Relaxed crystal structures

CsLa(CO3)2 (C2/c), relaxed in r2SCAN:
{"group": "C2/c", "cell": {"a": 9.29, "b": 9.742, "c": 7.519, "beta": 111.72}, "sites": [["Cs", "4e", 0, 0.1089, 0.25], ["La", "4e", 0, 0.6039, 0.25], ["C", "8f", 0.2239, 0.381, 0.2486], ["O", "8f", 0.09, 0.3837, 0.1067], ["O", "8f", 0.1767, 0.2121, 0.7387], ["O", "8f", 0.2503, 0.0244, 0.6244]]}

TlLaO3 (Pnma), relaxed in r2SCAN:
{"group": "Pnma", "cell": {"a": 6.167, "b": 8.489, "c": 5.809}, "sites": [["La", "4c", 0.0638, 0.25, 0.9802], ["Tl", "4b", 0, 0, 0.5], ["O", "4c", 0.4367, 0.25, 0.1356], ["O", "8d", 0.3113, 0.0695, 0.689]]}

TlLa2BiO7 (Imma), relaxed in r2SCAN:
{"group": "Imma", "cell": {"a": 7.653, "b": 7.957, "c": 11.021}, "sites": [["Bi", "4a", 0, 0, 0], ["Tl", "4c", 0.25, 0.25, 0.25], ["La", "4b", 0, 0, 0.5], ["La", "4d", 0.25, 0.25, 0.75], ["O", "4e", 0, 0.25, 0.6261], ["O", "4e", 0, 0.25, 0.3516], ["O", "4e", 0, 0.25, 0.9278], ["O", "16j", 0.2051, 0.4766, 0.1248]]}

TlLa2BiO7 (P4122), relaxed in r2SCAN:
{"group": "P4_122", "cell": {"a": 7.809, "c": 11.014}, "sites": [["Bi", "4a", 0, 0.2598, 0], ["Tl", "4b", 0.5, 0.2645, 0], ["La", "4a", 0, 0.7491, 0], ["La", "4b", 0.5, 0.7492, 0], ["O", "4c", 0.2447, 0.2447, 0.375], ["O", "4c", 0.9483, 0.9483, 0.375], ["O", "4c", 0.5136, 0.5136, 0.375], ["O", "8d", 0.7649, 0.7548, 0.5896], ["O", "8d", 0.9557, 0.5335, 0.3804]]}

La2BiInO7 (Imma), relaxed in r2SCAN:
{"group": "Imma", "cell": {"a": 7.649, "b": 7.819, "c": 10.889}, "sites": [["Bi", "4a", 0, 0, 0], ["In", "4c", 0.25, 0.25, 0.25], ["La", "4b", 0, 0, 0.5], ["La", "4d", 0.25, 0.25, 0.75], ["O", "4e", 0, 0.25, 0.6264], ["O", "4e", 0, 0.25, 0.3427], ["O", "4e", 0, 0.25, 0.9207], ["O", "16j", 0.2045, 0.467, 0.1255]]}

La2BiInO7 (P4122), relaxed in r2SCAN:
{"group": "P4_122", "cell": {"a": 7.723, "c": 10.932}, "sites": [["Bi", "4a", 0, 0.2596, 0], ["In", "4b", 0.5, 0.2609, 0], ["La", "4a", 0, 0.746, 0], ["La", "4b", 0.5, 0.7402, 0], ["O", "4c", 0.2473, 0.2473, 0.375], ["O", "4c", 0.9529, 0.9529, 0.375], ["O", "4c", 0.5276, 0.5276, 0.375], ["O", "8d", 0.7574, 0.754, 0.5849], ["O", "8d", 0.9542, 0.5362, 0.3774]]}

La2BiInO7 (P4122), relaxed in HSEsol:
{"group": "P4_122", "cell": {"a": 7.636, "c": 10.806}, "sites": [["Bi", "4a", 0, 0.2592, 0], ["In", "4b", 0.5, 0.2609, 0], ["La", "4a", 0, 0.7455, 0], ["La", "4b", 0.5, 0.7408, 0], ["O", "4c", 0.2473, 0.2473, 0.375], ["O", "4c", 0.9514, 0.9514, 0.375], ["O", "4c", 0.5273, 0.5273, 0.375], ["O", "8d", 0.7587, 0.7544, 0.5844], ["O", "8d", 0.9541, 0.5373, 0.3779]]}

Tl2BaLa2O7 (P42/mnm), relaxed in r2SCAN:
{"group": "P4_2/mnm", "cell": {"a": 6.093, "c": 21.173}, "sites": [["Ba", "4f", 0.2623, 0.2623, 0], ["La", "8j", 0.2809, 0.2809, 0.187], ["Tl", "8j", 0.2627, 0.2627, 0.3974], ["O", "4g", 0.8137, 0.1863, 0], ["O", "8j", 0.1745, 0.1745, 0.2861], ["O", "8h", 0, 0.5, 0.1196], ["O", "4e", 0, 0, 0.1431], ["O", "4e", 0, 0, 0.4125]]}
